Relaxed surfaces of VPt2Be (P4/mmm)

Miller indices refer to the conventional cell with roughly a = 2.7 Å, c = 6.8 Å. A slab's termination, or an adsorbate's site, needn't be the most stable one. Unless it was free, the lattice is the bulk crystal's, which may come from another functional.

A (102) slab (8 Be, 16 Pt and 8 V atoms), relaxed in RPBE:
32
Lattice="5.5232 0 0 -2.7616 8.8234 0 0 0 21.292" pbc="T T F"
Be 0 1.125 7.401
Be 2.762 1.125 7.401
Pt 1.381 3.286 7.351
Pt 4.142 3.286 7.351
Pt -1.381 7.915 7.494
Pt 1.381 7.915 7.494
V 0 5.548 7.577
V 2.762 5.548 7.577
Pt 1.381 1.32 9.404
Pt 4.142 1.32 9.404
Be 0 8.067 9.391
Be 2.762 8.067 9.391
V 0 3.66 9.596
V 2.762 3.66 9.596
Pt -1.381 6.046 9.775
Pt 1.381 6.046 9.775
Pt -1.381 8.32 11.517
Pt 1.381 8.32 11.517
V 0 1.883 11.696
V 2.762 1.883 11.696
Pt 1.381 4.223 11.888
Pt 4.142 4.223 11.888
Be 0 6.299 11.901
Be 2.762 6.299 11.901
V 0 8.818 13.715
V 2.762 8.818 13.715
Pt -1.381 6.451 13.798
Pt 1.381 6.451 13.798
Pt 1.381 2.256 13.941
Pt 4.142 2.256 13.941
Be 0 4.418 13.891
Be 2.762 4.418 13.891

A (102) slab with CO added as an adsorbate (16 Be, 1 C, 1 O, 32 Pt and 16 V atoms), relaxed in RPBE with the first 32 atoms held:
66
Lattice="2.7616 8.8234 0 -11.0464 0 0 0 0 21.292" pbc="T T F"
Pt -9.666 3.286 6.101
Pt -6.904 3.286 6.101
Pt -4.142 3.286 6.101
Pt -1.381 3.286 6.101
Be -8.285 1.125 6.151
Be -5.523 1.125 6.151
Be -2.762 1.125 6.151
Be 0 1.125 6.151
Pt -6.904 7.915 6.244
Pt -4.142 7.915 6.244
Pt -1.381 7.915 6.244
Pt 1.381 7.915 6.244
V -8.285 5.548 6.327
V -5.523 5.548 6.327
V -2.762 5.548 6.327
V 0 5.548 6.327
Be -8.285 8.067 8.141
Be -5.523 8.067 8.141
Be -2.762 8.067 8.141
Be 0 8.067 8.141
Pt -9.666 1.32 8.154
Pt -6.904 1.32 8.154
Pt -4.142 1.32 8.154
Pt -1.381 1.32 8.154
V -8.285 3.66 8.346
V -5.523 3.66 8.346
V -2.762 3.66 8.346
V 0 3.66 8.346
Pt -6.904 6.046 8.525
Pt -4.142 6.046 8.525
Pt -1.381 6.046 8.525
Pt 1.381 6.046 8.525
Pt -6.913 8.339 10.295
Pt -4.152 8.326 10.264
Pt -1.392 8.333 10.268
Pt 1.376 8.359 10.336
V -8.286 1.896 10.427
V -5.528 1.897 10.427
V -2.77 1.913 10.407
V 0.001 1.898 10.419
Pt -9.663 4.223 10.622
Pt -6.903 4.215 10.626
Pt -4.145 4.225 10.635
Pt -1.382 4.23 10.622
Be -8.286 6.325 10.622
Be -5.531 6.313 10.624
Be -2.761 6.317 10.639
Be -0.013 6.332 10.623
Pt 1.361 6.34 12.52
Pt -6.902 6.421 12.517
Pt -4.149 6.42 12.536
Pt -1.392 6.455 12.53
V -5.466 8.795 12.503
V -2.84 8.79 12.483
Be -8.271 4.388 12.64
Be -5.512 4.383 12.643
Be -2.768 4.409 12.647
Be -0.021 4.397 12.647
V -8.227 8.775 12.596
V 0.054 8.785 12.576
Pt -9.661 2.244 12.656
Pt -4.149 2.216 12.66
Pt -6.905 2.255 12.682
Pt -1.402 2.355 12.659
C 1.265 8.748 14.066
O 2.249 8.739 14.786

A (102) slab (16 Be, 32 Pt and 16 V atoms), relaxed in RPBE with the first 32 atoms held:
64
Lattice="2.7616 8.8234 0 -11.0464 0 0 0 0 21.292" pbc="T T F"
Pt -9.666 3.286 6.101
Pt -6.904 3.286 6.101
Pt -4.142 3.286 6.101
Pt -1.381 3.286 6.101
Be -8.285 1.125 6.151
Be -5.523 1.125 6.151
Be -2.762 1.125 6.151
Be 0 1.125 6.151
Pt -6.904 7.915 6.244
Pt -4.142 7.915 6.244
Pt -1.381 7.915 6.244
Pt 1.381 7.915 6.244
V -8.285 5.548 6.327
V -5.523 5.548 6.327
V -2.762 5.548 6.327
V 0 5.548 6.327
Be -8.285 8.067 8.141
Be -5.523 8.067 8.141
Be -2.762 8.067 8.141
Be 0 8.067 8.141
Pt -9.666 1.32 8.154
Pt -6.904 1.32 8.154
Pt -4.142 1.32 8.154
Pt -1.381 1.32 8.154
V -8.285 3.66 8.346
V -5.523 3.66 8.346
V -2.762 3.66 8.346
V 0 3.66 8.346
Pt -6.904 6.046 8.525
Pt -4.142 6.046 8.525
Pt -1.381 6.046 8.525
Pt 1.381 6.046 8.525
Pt -6.904 8.32 10.267
Pt -4.143 8.321 10.267
Pt -1.381 8.32 10.266
Pt 1.38 8.32 10.266
V -8.287 1.883 10.445
V -5.525 1.883 10.444
V -2.764 1.882 10.445
V -0.003 1.882 10.445
Pt -9.665 4.222 10.638
Pt -6.904 4.222 10.637
Pt -4.142 4.222 10.638
Pt -1.381 4.222 10.638
Be -5.524 6.299 10.65
Be -8.286 6.299 10.651
Be -2.762 6.3 10.651
Be -0.001 6.3 10.651
Pt -6.904 6.454 12.548
Pt -4.143 6.454 12.548
Pt -1.381 6.453 12.549
Pt 1.38 6.452 12.549
V -5.522 8.822 12.464
V -2.758 8.821 12.464
V 0.002 8.821 12.464
V 2.759 8.822 12.464
Be -8.284 4.419 12.642
Be -5.522 4.42 12.643
Be -2.762 4.42 12.643
Be 0.001 4.42 12.642
Pt -9.666 2.256 12.69
Pt -6.904 2.257 12.69
Pt -4.143 2.257 12.69
Pt -1.381 2.258 12.69
